Relaxed surfaces of HfC (Fm-3m)

Miller indices refer to the conventional cell with roughly a = 4.6 Å. A slab's termination, or an adsorbate's site, needn't be the most stable one. Unless it was free, the lattice is the bulk crystal's, which may come from another functional.

A (100) slab with C added as an adsorbate (C17Hf16), relaxed in r2SCAN with the first 16 atoms held:
33
Lattice="6.5628 0 0 0 6.5628 0 0 0 21.9609" pbc="T T F"
Hf 0 0 6.336
Hf 3.281 0 6.336
C 1.641 1.641 6.258
C 4.922 1.641 6.258
Hf 0 3.281 6.336
Hf 3.281 3.281 6.336
C 1.641 4.922 6.258
C 4.922 4.922 6.258
C 0 0 8.564
C 3.281 0 8.564
Hf 1.641 1.641 8.589
Hf 4.922 1.641 8.589
C 0 3.281 8.564
C 3.281 3.281 8.564
Hf 1.641 4.922 8.589
Hf 4.922 4.922 8.589
Hf 0.003 0 10.832
Hf 3.286 0 10.878
C 1.643 1.645 10.915
C 4.918 1.643 10.919
Hf 3.283 3.281 10.858
Hf 6.559 3.281 10.877
C 1.643 4.918 10.915
C 4.918 4.92 10.919
C 0.02 0 13.064
Hf 1.675 1.687 13.14
Hf 1.675 4.876 13.14
C 3.254 0 13.208
Hf 4.872 1.681 13.157
C 3.27 3.281 13.219
C 6.553 3.281 13.211
Hf 4.872 4.882 13.157
C 6.384 0 14.346
